Relaxed structures from a DFT study of these cases:
- interstitial C in Ta (Im-3m)
- a neutral Ta vacancy in Ta (Im-3m)
- C trapped at a vacancy in Ta (Im-3m)
- C migration by the interstitial mechanism in Ta (Im-3m)

They can include metastable forms, forms that only their symmetry keeps from distorting, and reference structures, such as a clean host or a free molecule. Many lattices were held, and may come from another functional. Learned potentials proposed many of the starting structures, and made any amorphous part.

A supercell (1 C and 108 Ta atoms), relaxed in r2SCAN:
109
Lattice="9.9226 -9.9226 0 9.9226 0 -9.9226 9.9226 0 9.9226" pbc="T T T"
Ta 17.791 -8.269 -8.268
Ta 14.849 -4.949 -8.267
Ta 11.603 -1.646 -8.268
Ta 19.845 -9.842 -6.694
Ta 16.46 -6.565 -6.564
Ta 9.923 -3.277 -6.612
Ta 13.227 -3.3 -6.615
Ta 16.541 -3.316 -6.616
Ta 13.309 -0.05 -6.564
Ta 18.166 -8.269 -4.968
Ta 21.525 -8.269 -4.968
Ta 11.563 -4.954 -4.953
Ta 14.867 -4.955 -4.953
Ta 18.192 -4.964 -4.963
Ta 8.269 -1.651 -4.963
Ta 11.577 -1.651 -4.963
Ta 14.901 -1.66 -4.953
Ta 14.849 -8.269 -4.947
Ta 13.227 -9.921 -3.298
Ta 16.541 -9.921 -3.314
Ta 23.15 -9.921 -3.314
Ta 26.464 -9.921 -3.298
Ta 9.923 -6.613 -3.276
Ta 13.227 -6.617 -3.298
Ta 16.541 -6.617 -3.314
Ta 19.846 -6.614 -3.337
Ta 6.621 -3.308 -3.306
Ta 9.923 -3.308 -3.306
Ta 13.225 -3.308 -3.306
Ta 16.544 -3.308 -3.306
Ta 9.923 -0.002 -3.337
Ta 14.919 -8.269 -1.665
Ta 18.213 -8.269 -1.676
Ta 21.478 -8.269 -1.676
Ta 24.772 -8.269 -1.665
Ta 8.269 -4.964 -1.65
Ta 14.901 -4.955 -1.659
Ta 18.206 -4.954 -1.66
Ta 21.485 -4.954 -1.66
Ta 4.979 -1.661 -1.659
Ta 8.283 -1.661 -1.66
Ta 11.563 -1.661 -1.66
Ta 14.867 -1.66 -1.659
Ta 11.603 -8.269 -1.645
Ta 11.577 -4.964 -1.65
Ta 18.192 -1.651 -1.65
Ta 13.309 -6.565 -0.049
Ta 16.576 -6.603 -0.011
Ta 19.846 -6.612 -0.002
Ta 23.115 -6.603 -0.011
Ta 3.305 -3.3 0.003
Ta 6.619 -3.316 0.003
Ta 9.923 -3.338 -0.001
Ta 13.227 -3.316 0.003
Ta 16.541 -3.3 0.003
Ta 19.845 -3.277 0
Ta 3.386 -0.05 -0.049
Ta 16.459 -0.05 -0.049
Ta 6.653 -0.013 -0.011
Ta 9.923 -0.003 -0.001
Ta 13.193 -0.013 -0.011
Ta 9.923 -9.842 0.082
Ta 9.923 -6.696 0.082
C 9.922 -8.269 1.655
Ta 11.977 -8.269 1.655
Ta 14.959 -8.269 1.655
Ta 18.203 -8.269 1.655
Ta 21.488 -8.269 1.655
Ta 24.732 -8.269 1.655
Ta 8.243 -4.969 1.655
Ta 11.603 -4.969 1.655
Ta 14.919 -4.949 1.655
Ta 18.213 -4.938 1.655
Ta 21.478 -4.938 1.655
Ta 4.997 -1.667 1.655
Ta 8.29 -1.677 1.655
Ta 11.556 -1.677 1.655
Ta 14.849 -1.667 1.655
Ta 18.166 -1.646 1.655
Ta 9.923 -6.696 3.228
Ta 16.576 -6.603 3.321
Ta 19.846 -6.612 3.312
Ta 23.115 -6.603 3.321
Ta 9.923 -3.338 3.311
Ta 13.227 -3.316 3.307
Ta 16.541 -3.3 3.307
Ta 6.653 -0.012 3.321
Ta 9.923 -0.003 3.312
Ta 13.193 -0.013 3.321
Ta 13.309 -6.565 3.359
Ta 16.46 -0.05 3.359
Ta 14.919 -8.269 4.975
Ta 18.213 -8.269 4.986
Ta 21.478 -8.269 4.986
Ta 11.577 -4.964 4.96
Ta 14.901 -4.955 4.969
Ta 18.206 -4.955 4.97
Ta 8.283 -1.661 4.97
Ta 11.563 -1.661 4.97
Ta 14.867 -1.66 4.969
Ta 13.227 -6.617 6.608
Ta 16.541 -6.617 6.624
Ta 9.923 -3.308 6.616
Ta 13.225 -3.308 6.616
Ta 9.923 -0.002 6.647
Ta 18.166 -8.269 8.278
Ta 14.867 -4.955 8.263
Ta 11.577 -1.651 8.273
Ta 16.459 -6.565 9.874

A supercell (107 Ta atoms), relaxed in r2SCAN:
107
Lattice="9.9226 -9.9226 0 9.9226 0 -9.9226 9.9226 0 9.9226" pbc="T T T"
Ta 18.277 -8.357 -8.357
Ta 11.485 -1.562 -8.359
Ta 14.883 -4.961 -8.277
Ta 13.23 -6.613 -6.614
Ta 16.55 -6.628 -6.628
Ta 9.922 -3.282 -6.64
Ta 13.216 -3.293 -6.629
Ta 16.536 -3.308 -6.614
Ta 19.844 -9.921 -6.525
Ta 14.883 -8.277 -4.961
Ta 18.176 -8.256 -4.965
Ta 21.514 -8.256 -4.965
Ta 11.569 -4.96 -4.961
Ta 14.883 -4.96 -4.962
Ta 18.198 -4.961 -4.961
Ta 8.254 -1.665 -4.965
Ta 11.59 -1.665 -4.965
Ta 14.884 -1.644 -4.961
Ta 9.923 -6.638 -3.283
Ta 13.216 -6.628 -3.293
Ta 16.537 -6.613 -3.31
Ta 19.845 -6.618 -3.304
Ta 9.922 -3.303 -3.304
Ta 13.23 -3.308 -3.309
Ta 16.551 -3.293 -3.293
Ta 3.283 0.001 -3.28
Ta 6.616 0.001 -3.306
Ta 9.922 0 -3.309
Ta 13.229 0.001 -3.306
Ta 16.561 0.001 -3.28
Ta 14.88 -8.252 -1.669
Ta 24.809 -8.252 -1.669
Ta 8.254 -4.967 -1.665
Ta 11.59 -4.965 -1.665
Ta 18.177 -4.958 -1.666
Ta 21.513 -4.957 -1.666
Ta 4.957 -1.669 -1.669
Ta 14.888 -1.669 -1.669
Ta 11.49 -8.355 -1.564
Ta 18.192 -8.276 -1.647
Ta 21.497 -8.275 -1.647
Ta 14.885 -4.96 -1.645
Ta 8.269 -1.646 -1.648
Ta 11.575 -1.646 -1.647
Ta 18.282 -1.565 -1.563
Ta 13.318 -9.921 0
Ta 26.371 -9.922 0.001
Ta 13.207 -6.64 0
Ta 16.539 -6.615 0
Ta 19.845 -6.613 0
Ta 23.15 -6.615 0
Ta 26.483 -6.641 0.001
Ta 9.924 -6.524 0
Ta 19.845 -3.397 0
Ta 3.282 -3.28 0.001
Ta 6.616 -3.306 0
Ta 9.922 -3.308 0
Ta 13.229 -3.305 0
Ta 16.562 -3.28 0.001
Ta 6.607 0 0
Ta 9.922 0 0
Ta 13.237 0 0
Ta 11.49 -8.356 1.565
Ta 18.192 -8.274 1.646
Ta 21.498 -8.275 1.647
Ta 14.884 -4.96 1.646
Ta 8.269 -1.647 1.648
Ta 11.575 -1.646 1.647
Ta 18.278 -1.564 1.566
Ta 14.881 -8.253 1.669
Ta 24.809 -8.253 1.669
Ta 8.255 -4.965 1.666
Ta 11.59 -4.965 1.666
Ta 18.177 -4.958 1.667
Ta 21.512 -4.958 1.666
Ta 4.956 -1.669 1.669
Ta 14.886 -1.668 1.669
Ta 9.922 -6.638 3.285
Ta 13.217 -6.628 3.294
Ta 16.538 -6.612 3.309
Ta 19.844 -6.618 3.304
Ta 9.922 -3.303 3.304
Ta 13.23 -3.308 3.309
Ta 16.55 -3.293 3.294
Ta 3.283 0.001 3.281
Ta 6.617 0 3.307
Ta 9.922 0 3.309
Ta 13.228 0.001 3.307
Ta 16.561 0 3.281
Ta 14.884 -8.277 4.962
Ta 18.177 -8.257 4.966
Ta 21.512 -8.256 4.966
Ta 11.568 -4.961 4.961
Ta 14.883 -4.961 4.962
Ta 18.199 -4.96 4.961
Ta 8.255 -1.664 4.966
Ta 11.589 -1.664 4.966
Ta 14.883 -1.645 4.962
Ta 19.845 -9.921 6.527
Ta 13.229 -6.612 6.614
Ta 16.55 -6.628 6.63
Ta 9.922 -3.283 6.64
Ta 13.216 -3.293 6.629
Ta 16.537 -3.309 6.613
Ta 14.883 -4.96 8.278
Ta 18.279 -8.356 8.359
Ta 11.489 -1.566 8.358

A supercell (1 C and 107 Ta atoms), relaxed in r2SCAN:
108
Lattice="9.9226 -9.9226 0 9.9226 0 -9.9226 9.9226 0 9.9226" pbc="T T T"
Ta 11.518 -1.53 -8.392
Ta 14.889 -4.965 -8.297
Ta 18.131 -8.239 -8.158
Ta 19.818 -9.919 -6.624
Ta 16.505 -6.592 -6.614
Ta 13.213 -3.29 -6.632
Ta 14.881 -8.267 -4.959
Ta 18.187 -8.264 -4.971
Ta 21.495 -8.265 -4.983
Ta 11.555 -4.965 -4.957
Ta 14.869 -4.95 -4.972
Ta 18.191 -4.961 -4.961
Ta 8.265 -1.655 -4.97
Ta 11.567 -1.651 -4.998
Ta 14.889 -1.625 -4.957
Ta 16.57 -9.92 -3.315
Ta 19.854 -9.916 -3.327
Ta 13.238 -6.596 -3.326
Ta 16.551 -6.613 -3.31
Ta 19.852 -6.616 -3.306
Ta 9.942 -3.316 -3.327
Ta 13.211 -3.306 -3.321
Ta 16.505 -3.309 -3.33
Ta 3.335 -0.016 -3.319
Ta 13.208 -0.013 -3.338
Ta 18.219 -8.263 -1.659
Ta 21.496 -8.27 -1.652
Ta 24.682 -8.269 -1.654
Ta 14.945 -8.222 -1.7
Ta 11.569 -5.006 -1.669
Ta 14.881 -4.963 -1.655
Ta 18.187 -4.951 -1.658
Ta 21.495 -4.939 -1.657
Ta 18.131 -1.764 -1.683
Ta 5.033 -1.704 -1.697
Ta 8.299 -1.665 -1.661
Ta 11.565 -1.655 -1.656
Ta 14.86 -1.654 -1.674
Ta 11.687 -8.327 -1.596
Ta 8.279 -4.896 -1.643
Ta 29.266 -9.677 -0.246
Ta 9.847 -6.648 -0.059
C 11.477 -9.901 -0.021
Ta 16.588 -9.918 -0.004
Ta 19.848 -9.921 -0.001
Ta 26.38 -9.874 -0.048
Ta 13.258 -6.604 0.016
Ta 16.57 -6.607 -0.002
Ta 19.854 -6.596 -0.006
Ta 23.13 -6.584 0.014
Ta 3.322 -3.293 -0.013
Ta 6.632 -3.327 0.01
Ta 9.952 -3.338 0.015
Ta 13.208 -3.327 -0.009
Ta 16.494 -3.311 0.017
Ta 19.818 -3.299 -0.004
Ta 3.65 0 0
Ta 13.216 -0.02 0.02
Ta 11.551 -8.327 1.549
Ta 8.262 -4.989 1.637
Ta 18.133 -1.63 1.63
Ta 18.222 -8.261 1.666
Ta 21.487 -8.267 1.656
Ta 14.955 -8.226 1.704
Ta 24.783 -8.248 1.654
Ta 11.574 -4.993 1.655
Ta 14.884 -4.968 1.663
Ta 18.188 -4.952 1.655
Ta 21.49 -4.924 1.651
Ta 5.019 -1.693 1.694
Ta 8.297 -1.661 1.661
Ta 11.57 -1.659 1.659
Ta 14.853 -1.662 1.663
Ta 13.244 -9.909 3.294
Ta 23.13 -9.913 3.327
Ta 9.932 -6.597 3.306
Ta 13.236 -6.631 3.318
Ta 16.543 -6.603 3.331
Ta 19.864 -6.595 3.316
Ta 23.134 -6.601 3.306
Ta 6.622 -3.31 3.31
Ta 9.925 -3.314 3.315
Ta 13.225 -3.321 3.321
Ta 16.534 -3.315 3.316
Ta 19.819 -3.293 3.293
Ta 6.632 -0.01 3.327
Ta 9.952 -0.015 3.338
Ta 16.494 -0.017 3.311
Ta 18.202 -8.279 4.896
Ta 14.912 -8.281 4.995
Ta 21.492 -8.253 5.006
Ta 11.578 -4.964 4.965
Ta 14.902 -4.989 4.989
Ta 18.2 -4.995 4.995
Ta 11.574 -1.655 4.993
Ta 14.884 -1.662 4.968
Ta 8.262 -1.637 4.989
Ta 19.77 -9.863 6.648
Ta 13.226 -6.601 6.601
Ta 9.932 -3.306 6.598
Ta 13.236 -3.318 6.631
Ta 16.543 -3.331 6.603
Ta 16.623 -9.835 6.737
Ta 16.628 -6.723 6.724
Ta 19.767 -6.719 6.719
Ta 14.912 -4.995 8.281
Ta 11.551 -1.549 8.328
Ta 16.623 -6.737 9.835
